Relaxed structures from a DFT study of interstitial H near the interface of Si3N4 on Si(001)

They can include metastable forms and reference structures, such as a clean host or a free molecule. Learned potentials proposed many of the starting structures, and made any amorphous part.

A periodic cell (H37N144Si326, charge +1), relaxed in HSE06:
507
Lattice="11.5491 11.5491 0 -11.5491 11.5491 0 0.5542 0.4135 28.1478" pbc="T T T"
Si -4.995 8.941 0.037
Si 6.558 8.944 0.038
N -4.68 15.08 0.038
N 6.868 15.078 0.036
N -0.139 5.005 0.114
N -5.006 10.628 0.121
N 6.547 10.631 0.121
N -0.136 16.556 0.112
H 0.094 5.977 0.268
H 0.096 17.529 0.266
N -7.503 15.488 0.478
N 4.045 15.493 0.471
N -7.396 11.766 0.577
N 4.154 11.768 0.575
Si -1.842 12.001 0.809
Si 9.707 12 0.806
Si -1.626 4.546 0.986
Si -1.837 8.471 0.97
Si -1.622 16.097 0.984
Si -1.833 20.02 0.967
Si 2.491 15.011 1.149
Si 2.49 3.46 1.155
Si -9.004 11.516 1.241
Si 2.547 11.518 1.24
Si -5.899 15.348 1.222
Si 5.646 15.349 1.217
Si 2.82 7.721 1.352
Si -5.909 11.406 1.415
Si 5.641 11.409 1.413
Si 2.819 19.269 1.352
Si -6.337 7.828 1.56
Si 5.215 7.83 1.56
Si -1.585 2.362 2.223
Si -1.585 13.913 2.223
Si 2.129 5.657 2.353
Si -1.777 6.386 2.375
Si 2.129 17.206 2.352
Si -1.775 17.936 2.374
Si -5.658 5.804 2.515
Si -1.918 10.203 2.49
Si 9.632 10.203 2.487
Si -5.658 17.354 2.517
Si -9.384 9.637 2.587
Si 2.166 9.638 2.586
Si -5.556 13.46 2.58
Si 5.991 13.462 2.578
Si -9.279 13.35 2.711
Si 2.271 13.354 2.708
Si -5.831 9.675 2.936
Si 5.718 9.677 2.936
Si 0.185 6.052 3.703
Si -3.514 13.706 3.729
Si 8.033 13.707 3.728
Si 0.186 17.601 3.703
Si 0.202 2.147 3.791
Si -3.671 6.049 3.776
Si 0.1 9.882 3.771
Si 0.203 13.697 3.789
Si -3.669 17.598 3.776
Si 0.099 21.43 3.771
Si 3.971 5.768 3.891
Si 3.971 17.317 3.89
Si -3.724 9.848 3.959
Si 7.826 9.848 3.958
Si -7.401 13.475 4.061
Si 4.148 13.477 4.06
Si -7.707 9.733 4.227
Si 3.842 9.735 4.226
Si -3.621 4.076 5.119
Si 0.181 4.107 5.113
Si 0.168 7.924 5.142
Si -3.62 15.625 5.119
Si 0.182 15.656 5.112
Si 0.168 19.473 5.143
Si 0.165 0.223 5.196
Si -3.695 7.885 5.245
Si 7.854 7.885 5.244
Si -3.655 11.817 5.231
Si 0.165 11.773 5.195
Si 7.893 11.818 5.23
Si 3.952 7.697 5.318
Si -7.501 15.473 5.304
Si 4.048 15.473 5.304
Si 3.951 19.245 5.318
Si -7.542 11.669 5.5
Si 4.007 11.67 5.499
Si -1.722 4.055 6.518
Si -1.721 15.604 6.518
Si 2.063 4.03 6.563
Si -5.619 7.836 6.6
Si 2.023 7.846 6.611
Si 5.931 7.837 6.599
Si -1.738 7.856 6.553
Si -1.739 11.726 6.602
Si 9.809 11.726 6.602
Si -5.529 15.578 6.561
Si 2.063 15.58 6.564
Si 6.02 15.578 6.562
Si -1.739 19.405 6.553
Si 2.023 19.394 6.612
Si -5.536 11.732 6.689
Si 6.013 11.734 6.688
Si -9.537 11.75 6.689
Si 2.013 11.752 6.689
Si -1.74 2.148 7.917
Si -1.738 5.946 7.936
Si -1.737 13.697 7.918
Si -1.737 17.495 7.936
Si 2.038 2.153 7.986
Si -5.582 5.93 7.96
Si 2.054 5.932 7.958
Si 5.968 5.93 7.958
Si -9.482 9.766 7.974
Si -5.577 9.752 7.975
Si -1.742 9.766 7.95
Si 2.067 9.767 7.973
Si 5.972 9.754 7.974
Si 9.806 9.766 7.95
Si -5.572 13.695 7.981
Si 2.038 13.703 7.987
Si 5.976 13.695 7.982
Si 2.054 17.481 7.96
Si 0.135 2.147 9.346
Si -3.662 5.946 9.311
Si 0.162 5.932 9.333
Si 4.009 5.957 9.282
Si -3.663 9.735 9.337
Si 0.167 9.745 9.349
Si 7.885 9.739 9.338
Si -7.531 9.771 9.303
Si 4.018 9.774 9.303
Si -7.542 13.702 9.292
Si -3.64 13.697 9.315
Si 0.136 13.697 9.349
Si 4.007 13.703 9.295
Si 7.907 13.698 9.317
Si -3.662 17.496 9.31
Si 0.161 17.479 9.336
Si 4.008 17.505 9.284
Si 0.166 21.29 9.349
Si -7.533 11.731 10.59
Si -3.655 11.729 10.598
Si 0.167 11.722 10.626
Si 4.016 11.733 10.593
Si 7.889 11.731 10.602
Si 11.711 11.72 10.621
Si -3.671 4.065 10.714
Si 0.163 4.059 10.736
Si 3.998 4.07 10.675
Si -3.678 7.816 10.738
Si 0.175 7.817 10.742
Si 4.015 7.846 10.694
Si 7.873 7.819 10.736
Si -3.667 15.614 10.711
Si 0.165 15.609 10.741
Si 3.997 15.619 10.68
Si 0.176 19.364 10.745
Si 4.014 19.393 10.697
Si -9.449 11.744 11.946
Si -5.597 11.762 11.912
Si 5.948 11.77 11.92
Si -1.751 11.67 11.965
Si 9.796 11.669 11.964
Si 2.104 11.752 11.955
Si -5.634 15.634 12.034
Si 5.913 15.633 12.041
Si -1.753 4.072 12.086
Si 2.108 4.079 12.085
Si -5.632 7.825 12.097
Si -1.754 7.784 12.104
Si 2.117 7.834 12.112
Si 5.92 7.833 12.091
Si -1.753 15.62 12.09
Si 2.108 15.627 12.093
Si -1.755 19.332 12.106
Si 2.117 19.375 12.118
Si 2.132 2.096 13.332
Si -5.569 9.865 13.273
Si 2.076 9.854 13.329
Si 5.979 9.869 13.276
Si -1.74 13.607 13.264
Si 9.804 13.609 13.259
Si -5.651 13.669 13.294
Si 2.146 13.651 13.348
Si 5.881 13.674 13.309
Si 2.072 21.4 13.325
Si -1.753 9.757 13.354
Si 9.794 9.757 13.353
Si 5.892 5.916 13.546
Si -1.751 5.918 13.588
Si 2.131 5.932 13.585
Si -1.748 17.467 13.592
Si 2.137 17.477 13.598
Si 5.881 17.459 13.558
Si -3.691 13.565 14.525
Si 7.854 13.573 14.521
Si 0.175 2.018 14.586
Si -7.502 10.005 14.562
Si 4.049 10.018 14.569
Si 0.18 13.572 14.59
Si -3.685 9.736 14.677
Si 7.863 9.741 14.679
Si 0.16 9.78 14.711
Si -7.523 13.682 14.744
Si 0.158 21.324 14.709
Si 4.024 13.742 14.785
Si -3.738 5.846 14.918
Si -3.738 17.398 14.92
Si 0.21 5.928 14.978
Si 0.211 17.472 14.983
Si 4.026 5.93 15.076
Si 4.023 17.467 15.108
Si -3.697 11.719 15.921
Si 7.85 11.728 15.916
Si -7.434 8.21 15.97
Si 4.114 8.214 15.973
Si 0.097 11.726 16.017
Si 11.64 11.723 16.013
Si 0.157 3.792 16.081
Si -3.777 7.866 16.146
Si -7.535 11.805 16.123
Si 4.014 11.829 16.121
Si -3.677 15.287 16.072
Si 0.173 15.338 16.094
Si 7.859 15.29 16.074
Si 7.776 7.869 16.151
Si 0.283 7.979 16.243
Si 0.288 19.527 16.242
Si -7.549 15.314 16.47
Si 3.995 15.355 16.567
H -1.929 9.808 17.125
H 9.618 9.814 17.121
Si -1.759 3.144 17.272
Si -1.809 8.318 17.306
Si -1.86 12.227 17.278
Si 9.686 12.228 17.276
Si -1.747 14.695 17.278
Si -1.802 19.873 17.307
Si 2.347 8.687 17.389
Si -5.518 11.691 17.382
Si 6.031 11.717 17.378
Si -9.56 11.781 17.387
Si 1.994 11.791 17.394
Si 2.353 20.227 17.391
Si -5.646 8.523 17.459
Si 5.909 8.546 17.452
Si -5.367 14.74 17.634
Si 6.166 14.768 17.645
Si 1.788 3.292 17.709
Si 1.814 14.86 17.73
N -5.467 10.126 18.169
N 6.094 10.146 18.159
N -9.436 10.247 18.25
N 2.115 10.247 18.254
N 1.633 1.643 18.468
H 3.921 4.821 18.459
N -5.273 13.093 18.458
N 6.279 13.107 18.454
N 1.633 13.191 18.474
N 2.77 18.984 18.544
N 2.776 7.436 18.555
N -5.9 7.375 18.737
H -5.176 6.667 18.804
N 5.639 7.426 18.768
N -1.742 3.985 18.864
N 1.346 4.528 18.929
H 0.041 7.19 18.868
H -4.73 10.087 18.881
H 6.843 10.112 18.859
N -1.739 15.54 18.867
N -4.906 15.874 18.94
N 6.652 15.885 18.942
N 1.341 16.074 18.939
H 0.039 18.75 18.884
H 6.432 6.844 19.007
N 4.011 5.122 19.436
N -0.406 9.885 19.429
Si -1.606 11.152 19.393
Si 9.947 11.162 19.394
N 4.02 16.648 19.431
Si 4.175 18.382 19.408
N -0.404 21.445 19.434
Si 4.173 6.935 19.453
Si 1.348 7.346 19.534
Si 1.359 18.886 19.534
Si -1.72 8.717 19.615
Si -1.712 20.272 19.615
Si -3.324 4.064 19.667
Si -0.231 4.239 19.746
Si -3.309 15.614 19.663
Si 1.251 10.159 19.785
Si -0.211 15.794 19.755
Si 1.258 21.7 19.784
Si 0.804 1.37 20.041
Si 0.797 12.918 20.041
N -2.78 10.078 20.124
N 8.773 10.085 20.123
N -0.86 12.415 20.213
N 10.695 12.434 20.207
Si -5.126 13.23 20.217
Si 6.417 13.247 20.214
Si -6.112 15.824 20.224
Si 5.373 15.854 20.188
Si 2.379 4.886 20.321
Si 2.475 16.447 20.261
H -1.476 13.191 20.419
H 10.071 13.206 20.41
N 1.637 8.737 20.542
N 1.641 20.283 20.545
N -3.728 14.181 20.611
N 7.83 14.174 20.611
N 0.542 2.94 20.654
N -6.44 14.252 20.709
N 5.111 14.26 20.704
N 0.512 14.474 20.653
N 1.713 6.346 20.827
N -9.935 11.54 20.796
N 1.608 11.538 20.801
N 1.742 17.883 20.813
H -7.535 10.252 20.882
H 4.021 10.294 20.872
N -2.238 7.764 20.987
H -5.401 8.675 21.039
H 6.178 8.759 20.963
N -2.243 19.317 20.983
N -3.146 5.049 21.078
N -3.157 16.602 21.078
N 4.12 7.153 21.197
N 4.154 18.718 21.181
N -0.596 5.058 21.257
N -0.602 16.609 21.264
Si 2.545 7.734 21.549
N -5.547 12.116 21.508
N 5.997 12.122 21.504
Si 2.578 19.27 21.529
H -5.025 5.796 21.598
Si -3.181 9.221 21.603
Si 8.373 9.231 21.602
N -5.784 16.693 21.646
H -5.013 17.346 21.615
Si -1.951 6.153 21.683
N -4.907 9.233 21.731
N 6.645 9.244 21.724
N 5.787 16.658 21.659
Si -1.946 17.706 21.683
N 3.104 4.384 21.807
N 3.097 15.927 21.808
N -7.544 10.408 21.89
N 4.002 10.405 21.886
Si -0.291 3.485 22.041
Si -0.291 15.033 22.04
Si -3.223 15.138 21.988
Si 8.314 15.139 21.988
Si 4.274 5.709 22.238
Si -8.887 11.474 22.23
Si 2.663 11.48 22.233
Si -6.651 13.332 22.172
Si 4.893 13.349 22.16
Si 4.288 17.252 22.208
Si -5.833 10.573 22.299
Si 5.716 10.588 22.296
N -1.752 2.767 22.366
N -8.367 13.129 22.359
N 3.179 13.129 22.361
N -1.754 14.31 22.368
H 0.054 8.767 22.523
H 0.052 20.287 22.482
Si 2.516 3.102 22.842
H -0.525 11.579 22.811
H 11.027 11.57 22.81
Si 2.513 14.661 22.833
N -0.239 19.499 23.047
N -0.232 7.958 23.061
N 2.413 8.08 23.132
N 2.412 19.629 23.114
N 0.835 3.055 23.214
N -2.567 9.54 23.231
N 8.981 9.544 23.23
N 0.83 14.598 23.213
N -2.259 6.418 23.414
N -2.269 17.971 23.413
N -3.538 15.358 23.692
N 8.016 15.355 23.696
Si -1.727 8.083 23.833
N -9.452 10.845 23.798
N 2.096 10.844 23.803
N -0.655 11.53 23.819
N 10.895 11.533 23.818
N -6.099 13.575 23.822
N 5.447 13.577 23.818
Si -1.726 19.634 23.829
N 4.225 5.943 23.929
N -3.318 12.492 23.866
N 8.232 12.494 23.865
Si -2.43 13.959 23.899
Si 9.121 13.96 23.896
N 4.225 17.492 23.913
Si 1.111 18.975 23.939
Si 1.109 7.43 23.96
N -5.483 10.818 24.006
N 6.068 10.819 24.004
N 1.374 5.788 24.109
N 1.37 17.336 24.106
Si -2.314 11.078 24.188
Si 9.235 11.081 24.188
H 4.43 7.93 24.255
Si 2.668 9.261 24.328
H 4.428 19.473 24.25
Si 2.667 20.803 24.311
N 3.096 3.525 24.373
Si 6.596 12.429 24.45
N 3.087 15.072 24.374
Si -3.15 5.321 24.479
H 0.617 5.271 24.547
Si -4.95 12.423 24.455
Si -3.151 16.873 24.479
H 0.616 16.824 24.552
N -7.249 8.832 24.687
N 4.301 8.835 24.695
Si 0.451 2.749 24.841
Si 2.836 5.194 24.767
Si 0.802 11.548 24.778
Si 0.452 14.301 24.84
Si 2.839 16.746 24.751
Si 0.804 23.094 24.775
N -4.502 6.286 24.89
N -4.504 17.836 24.894
Si 5.499 5.633 25.036
Si 5.496 17.184 25.019
N -1.254 2.526 25.059
N -1.256 14.075 25.06
Si -7.075 14.332 25.079
Si 4.469 14.336 25.072
N 1.407 8.446 25.336
Si -5.985 9.765 25.29
Si 5.568 9.771 25.291
N 1.403 19.994 25.318
N 1.307 1.488 25.53
N 1.302 13.038 25.534
N -1.45 19.952 25.549
N -1.45 8.402 25.554
N -6.315 15.682 25.797
N 5.234 15.684 25.79
N 0.411 4.085 25.908
N -2.744 10.832 25.858
N 8.807 10.833 25.858
N 0.406 15.635 25.909
N -2.426 4.886 26.011
N -2.429 16.434 26.01
N 0.341 10.723 26.149
N 0.344 22.271 26.147
N -4.97 12.551 26.193
N 6.58 12.552 26.191
Si -1.233 3.726 26.251
N -4.565 8.831 26.282
N 6.985 8.834 26.283
Si 0.109 9.05 26.265
N -7.618 13.266 26.317
N 3.931 13.27 26.314
Si -1.235 15.274 26.251
Si 0.113 20.596 26.257
Si -4.775 7.065 26.445
Si 6.775 7.07 26.45
Si -2.731 9.221 26.358
Si 8.821 9.223 26.357
N 2.821 5.33 26.501
N -6.792 10.569 26.526
N 4.758 10.573 26.526
N 2.82 16.882 26.491
N 5.199 6.509 26.573
N 5.197 18.061 26.564
Si -9.235 13.259 26.947
Si 2.315 13.263 26.945
H -7.509 10.029 26.989
H 4.047 10.031 26.995
Si -3.548 11.929 27.041
Si 8.001 11.932 27.038
Si -6.506 12.169 27.008
Si 5.043 12.176 27.006
Si 4.447 5.054 27.084
Si 4.446 16.606 27.073
Si 1.425 4.562 27.175
Si 1.427 16.116 27.168
H -1.292 3.238 27.629
H -1.3 14.787 27.629
Si -2.962 5.079 27.681
N -3.756 6.579 27.692
Si -2.96 16.629 27.682
N -3.753 18.13 27.694
Si 0.445 11.082 27.83
Si 0.445 22.626 27.828
N 2.075 3.173 27.945
N -2.518 12.865 27.911
N 9.033 12.867 27.908
N 2.074 14.726 27.942
N 0.045 9.259 28.026
N -9.515 11.881 28
N 2.034 11.884 28
N 0.047 20.804 28.021
H -3.164 7.311 28.072
H 2.996 8.318 28.07
N -2.712 8.995 28.065
N 8.84 8.996 28.063
H -3.788 14.526 28.131
H 7.76 14.525 28.13
H -3.16 18.861 28.072
H 2.994 19.867 28.07
